Relaxed structures from a DFT study of these cases:
- trimethylaluminium adsorbed on a full inhibitor layer of butanethiol (bound by BuSH → C4H9* + S* + ½ H2; 2.7 per nm²) on bare W(110)
- the reaction AlMe3 → AlMe2* + Me* (AlMe3 = trimethylaluminium) at a full inhibitor layer of butanethiol (bound by BuSH → C4H9* + S* + ½ H2; 2.7 per nm²) on bare W(110)
- the reaction [S]* + AlMe3 → Me* + [S]AlMe2* (AlMe3 = trimethylaluminium) at a full inhibitor layer of butanethiol (bound by BuSH → C4H9* + S* + ½ H2; 2.7 per nm²) on bare W(110)
- the reaction AlMe3 → C3H8Al* + H* (by C-H scission; AlMe3 = trimethylaluminium) at a full inhibitor layer of butanethiol (bound by BuSH → C4H9* + S* + ½ H2; 2.7 per nm²) on bare W(110)
- trimethylaluminium adsorbed on a full inhibitor layer of butanethiol (bound by BuSH → C4H9* + S* + ½ H2; 2.7 per nm²), less one molecule per cell, on bare W(110)
- the reaction AlMe3 → AlMe2* + Me* (AlMe3 = trimethylaluminium) at a full inhibitor layer of butanethiol (bound by BuSH → C4H9* + S* + ½ H2; 2.7 per nm²), less one molecule per cell, on bare W(110)

They can include metastable forms and reference structures, such as a clean host or a free molecule. Learned potentials proposed many of the starting structures, and made any amorphous part.

A slab (AlC15H36S3W84), relaxed in r2SCAN+rVV10 with the first 42 atoms held:
139
Lattice="12.9382 0 0 -5.9863 11.47 0 0 0 25" pbc="T T F"
W 3.862 0.273 6
W 11.586 0.819 6
W 6.373 1.365 6
W 1.159 1.912 6
W 8.883 2.458 6
W 3.669 3.004 6
W -1.545 3.55 6
W 6.179 4.096 6
W 0.965 4.643 6
W 8.69 5.189 6
W 3.476 5.735 6
W -1.738 6.281 6
W 5.986 6.827 6
W 0.772 7.374 6
W 8.497 7.92 6
W 3.283 8.466 6
W -1.931 9.012 6
W 5.793 9.558 6
W 0.579 10.104 6
W -4.635 10.651 6
W 3.09 11.197 6
W 0 0 8.235
W 7.724 0.546 8.235
W 2.51 1.092 8.235
W 10.235 1.639 8.235
W 5.021 2.185 8.235
W -0.193 2.731 8.235
W 7.531 3.277 8.235
W 2.317 3.823 8.235
W 10.042 4.37 8.235
W 4.828 4.916 8.235
W -0.386 5.462 8.235
W 7.338 6.008 8.235
W 2.124 6.554 8.235
W -3.09 7.101 8.235
W 4.635 7.647 8.235
W -0.579 8.193 8.235
W 7.145 8.739 8.235
W 1.931 9.285 8.235
W -3.283 9.832 8.235
W 4.441 10.378 8.235
W -0.772 10.924 8.235
W -1.545 3.55 10.417
W 5.967 6.836 10.428
W 3.883 0.257 10.467
W 11.599 0.821 10.475
W 6.369 1.348 10.466
W 1.168 1.904 10.47
W 8.878 2.451 10.486
W 3.66 3.009 10.477
W 6.173 4.092 10.483
W 0.97 4.638 10.462
W 8.678 5.195 10.486
W 3.466 5.73 10.488
W -1.749 6.281 10.496
W 0.773 7.368 10.481
W 8.488 7.921 10.476
W 3.278 8.464 10.466
W -1.939 9.009 10.507
W 5.803 9.569 10.469
W 0.58 10.118 10.467
W -4.632 10.653 10.495
W 3.109 11.199 10.46
W 2.562 1.034 12.614
W -0.219 2.787 12.603
W 10.053 4.308 12.623
W 4.827 4.952 12.629
W -0.565 8.215 12.638
W 7.104 8.69 12.608
W 1.924 9.218 12.614
W 4.471 10.443 12.616
W 0.066 0.024 12.742
W 7.805 0.515 12.675
W 10.274 1.654 12.701
W 4.994 2.203 12.677
W 7.516 3.26 12.673
W 2.355 3.801 12.687
W -0.411 5.438 12.658
W 7.278 6.03 12.653
W 2.118 6.555 12.711
W -3.114 7.08 12.712
W 4.616 7.685 12.658
W -3.324 9.834 12.734
W -0.755 10.897 12.785
C 9.54 0.33 14.339
C 4.091 3.718 14.324
S 1.152 1.912 14.365
S 8.479 4.83 14.383
S -1.386 6.84 14.431
C 2.838 7.896 14.397
C -5.083 9.821 14.395
H 8.389 0.202 14.565
H 10.559 2.305 14.611
H 4.585 2.683 14.586
H 1.712 5.969 14.638
H 2.419 8.93 14.627
Al 6.204 1.051 14.745
H 3.911 7.972 14.735
H 7.155 8.987 14.697
H 7.276 10.737 14.717
H 3.988 10.81 14.678
H -2.915 10.099 14.781
H 3.145 3.653 14.89
H 4.729 4.445 14.869
H -0.919 9.699 14.957
C 10.041 1.462 15.217
C 2.092 6.88 15.245
C -3.851 9.713 15.289
C -0.591 10.685 15.296
H -3.663 8.66 15.513
H 9.191 2.002 15.644
H 1.15 7.315 15.59
H 11.89 0.559 15.791
H 0.321 10.465 15.867
H 3.83 5.893 16.027
H -1.353 11.067 15.98
C 11.06 1.082 16.277
H -0.906 3.015 16.335
H 1.904 0.109 16.351
H 6.893 2.894 16.43
H 1.792 4.394 16.435
C 2.877 6.278 16.4
C 6.528 1.866 16.513
C -3.962 10.518 16.589
H 10.594 0.37 16.968
C 11.578 2.301 17.027
H 6.861 10.143 16.953
H 7.261 1.298 17.097
H 5.605 1.886 17.104
C 2.091 5.191 17.121
H 3.126 7.088 17.095
H -3.024 10.417 17.142
C -5.115 10.029 17.457
H 10.767 2.813 17.55
H 1.175 5.598 17.556
H 7.943 8.972 17.707
H -0.605 2.02 17.763
H 2.677 4.742 17.924
H -5.164 10.593 18.39

A slab (C12H27S3W84), relaxed in r2SCAN+rVV10 with the first 42 atoms held:
126
Lattice="12.9382 0 0 -5.9863 11.47 0 0 0 25" pbc="T T F"
W 3.862 0.273 6
W 11.586 0.819 6
W 6.373 1.365 6
W 1.159 1.912 6
W 8.883 2.458 6
W 3.669 3.004 6
W -1.545 3.55 6
W 6.179 4.096 6
W 0.965 4.643 6
W 8.69 5.189 6
W 3.476 5.735 6
W -1.738 6.281 6
W 5.986 6.827 6
W 0.772 7.374 6
W 8.497 7.92 6
W 3.283 8.466 6
W -1.931 9.012 6
W 5.793 9.558 6
W 0.579 10.104 6
W -4.635 10.651 6
W 3.09 11.197 6
W 0 0 8.235
W 7.724 0.546 8.235
W 2.51 1.092 8.235
W 10.235 1.639 8.235
W 5.021 2.185 8.235
W -0.193 2.731 8.235
W 7.531 3.277 8.235
W 2.317 3.823 8.235
W 10.042 4.37 8.235
W 4.828 4.916 8.235
W -0.386 5.462 8.235
W 7.338 6.008 8.235
W 2.124 6.554 8.235
W -3.09 7.101 8.235
W 4.635 7.647 8.235
W -0.579 8.193 8.235
W 7.145 8.739 8.235
W 1.931 9.285 8.235
W -3.283 9.832 8.235
W 4.441 10.378 8.235
W -0.772 10.924 8.235
W 3.879 0.246 10.449
W -1.547 3.547 10.414
W 5.97 6.84 10.435
W 11.593 0.821 10.486
W 6.379 1.375 10.464
W 1.166 1.9 10.47
W 8.876 2.456 10.485
W 3.669 2.994 10.478
W 6.178 4.107 10.485
W 0.974 4.634 10.472
W 8.678 5.203 10.482
W 3.471 5.731 10.485
W -1.746 6.281 10.5
W 0.775 7.368 10.49
W 8.488 7.926 10.484
W 3.277 8.465 10.475
W -1.945 8.991 10.488
W 5.8 9.57 10.473
W 0.582 10.114 10.458
W -4.633 10.66 10.499
W 3.097 11.203 10.482
W 2.619 1.079 12.623
W 5.065 2.19 12.624
W -0.25 2.783 12.598
W 10.056 4.302 12.609
W 4.805 4.881 12.619
W 4.626 7.679 12.649
W 7.121 8.717 12.628
W 1.918 9.222 12.643
W 4.471 10.44 12.639
W -0.744 10.927 12.589
W 0.062 0.028 12.73
W 7.762 0.528 12.668
W 10.24 1.639 12.712
W 7.511 3.29 12.685
W 2.335 3.804 12.659
W -0.427 5.456 12.659
W 7.272 6.057 12.653
W 2.134 6.526 12.727
W -3.124 7.074 12.726
W -0.567 8.244 12.659
W -3.302 9.82 12.742
S 1.231 2.049 14.335
C 9.445 0.362 14.407
S 8.518 4.894 14.371
S -1.364 6.874 14.439
C 2.903 7.841 14.388
C -4.977 9.871 14.421
H 10.56 2.299 14.629
H 1.761 5.9 14.589
H -2.709 9.972 14.646
H 8.358 0.213 14.689
H 3.988 7.942 14.696
H 2.46 8.851 14.661
H 7.28 9.033 14.744
H 3.936 10.851 14.709
H -5.529 10.791 14.759
C 2.244 6.758 15.222
C -3.686 9.753 15.231
C 10.029 1.487 15.253
H 4.054 5.688 15.601
H -3.564 8.716 15.555
H 9.215 2.063 15.703
H 1.36 7.156 15.727
H 11.86 0.521 15.758
H 2.331 0.266 16.067
H 2.188 4.105 16.118
C 3.18 6.026 16.172
C 11.067 1.068 16.281
H -0.834 2.968 16.323
C -3.575 10.706 16.421
H -2.574 10.598 16.849
C 2.51 4.846 16.855
H 3.544 6.747 16.913
H 10.603 0.364 16.981
C 11.654 2.259 17.023
H 7.299 10.552 17.091
H 1.629 5.161 17.42
H 3.196 4.351 17.544
C -4.628 10.417 17.483
H 10.882 2.789 17.585
H -0.509 1.945 17.724
H -4.547 9.39 17.847
H -4.514 11.086 18.336
